Relaxed crystal structures

La4Mg3Ni2 (P2/m), relaxed in r2SCAN+rVV10:
{"group": "P2/m", "cell": {"a": 7.906, "b": 3.768, "c": 8.567, "beta": 109.98}, "sites": [["La", "2m", 0.0936, 0, 0.7168], ["La", "2m", 0.3976, 0, 0.1777], ["Mg", "1b", 0, 0.5, 0], ["Mg", "2n", 0.2988, 0.5, 0.4915], ["Ni", "2n", 0.3388, 0.5, 0.8997]]}

La2NiP (Cmcm), relaxed in r2SCAN+rVV10:
{"group": "Cmcm", "cell": {"a": 4.138, "b": 23.875, "c": 4.217}, "sites": [["La", "4c", 0, 0.0645, 0.25], ["La", "4c", 0, 0.3111, 0.25], ["Ni", "4c", 0, 0.4761, 0.25], ["P", "4c", 0, 0.1868, 0.25]]}

La2NiP (Cmcm), relaxed in r2SCAN:
{"group": "Cmcm", "cell": {"a": 4.156, "b": 24.057, "c": 4.233}, "sites": [["La", "4c", 0, 0.0646, 0.25], ["La", "4c", 0, 0.3105, 0.25], ["Ni", "4c", 0, 0.4769, 0.25], ["P", "4c", 0, 0.1867, 0.25]]}

La3Ni4P4 (Immm), relaxed in r2SCAN+rVV10:
{"group": "Immm", "cell": {"a": 3.977, "b": 4.109, "c": 23.06}, "sites": [["La", "2a", 0, 0, 0], ["La", "4j", 0.5, 0, 0.1509], ["Ni", "4i", 0, 0, 0.2491], ["Ni", "4j", 0.5, 0, 0.4033], ["P", "4i", 0, 0, 0.4474], ["P", "4j", 0.5, 0, 0.3025]]}

La2Ni2Te (P63/mmc), relaxed in r2SCAN+rVV10:
{"group": "P6_3/mmc", "cell": {"a": 4.159, "c": 16.498}, "sites": [["La", "4f", "1/3", "2/3", 0.135], ["Ni", "2b", 0, 0, 0.25], ["Ni", "2d", "1/3", "2/3", 0.75], ["Te", "2a", 0, 0, 0]]}

La3Ni3Al (Cmcm), relaxed in r2SCAN+rVV10:
{"group": "Cmcm", "cell": {"a": 4.122, "b": 10.521, "c": 13.635}, "sites": [["La", "4c", 0, -0.0008, 0.25], ["La", "8f", 0, 0.2794, 0.1051], ["Ni", "4c", 0, 0.6901, 0.25], ["Ni", "8f", 0, 0.4329, 0.5846], ["Al", "4a", 0, 0, 0]]}

La2Ni2Cd (Cmmm), relaxed in r2SCAN+rVV10:
{"group": "Cmmm", "cell": {"a": 3.986, "b": 14.694, "c": 3.852}, "sites": [["La", "4i", 0, 0.1373, 0], ["Ni", "4j", 0, 0.299, 0.5], ["Cd", "2c", 0.5, 0, 0.5]]}

La2Ni2Cd (P4/mbm), relaxed in r2SCAN+rVV10:
{"group": "P4/mbm", "cell": {"a": 7.547, "c": 3.854}, "sites": [["La", "4h", 0.177, 0.677, 0.5], ["Ni", "4g", 0.3829, 0.8829, 0], ["Cd", "2a", 0, 0, 0]]}

La2Ni2I (P63/mmc), relaxed in r2SCAN+rVV10:
{"group": "P6_3/mmc", "cell": {"a": 4.098, "c": 17.651}, "sites": [["La", "4f", "1/3", "2/3", 0.1457], ["Ni", "2b", 0, 0, 0.25], ["Ni", "2d", "1/3", "2/3", 0.75], ["I", "2a", 0, 0, 0]]}

La2Ni2I (C2/m), no spin, relaxed in r2SCAN+rVV10:
{"group": "C2/m", "cell": {"a": 7.254, "b": 4.078, "c": 17.509, "beta": 93.27}, "sites": [["La", "4i", 0.3573, 0, 0.1467], ["La", "4i", 0.3008, 0, 0.3532], ["Ni", "4i", -0.0081, 0, 0.2504], ["Ni", "4i", 0.6642, 0, 0.2497], ["I", "2a", 0, 0, 0], ["I", "2c", 0, 0, 0.5]]}

La2Ni2I (C2/m), relaxed in r2SCAN+rVV10:
{"group": "C2/m", "cell": {"a": 7.25, "b": 4.085, "c": 9.233, "beta": 108.86}, "sites": [["La", "4i", 0.4579, 0, 0.2937], ["Ni", "4i", 0.1654, 0, 0.5029], ["I", "2a", 0, 0, 0]]}
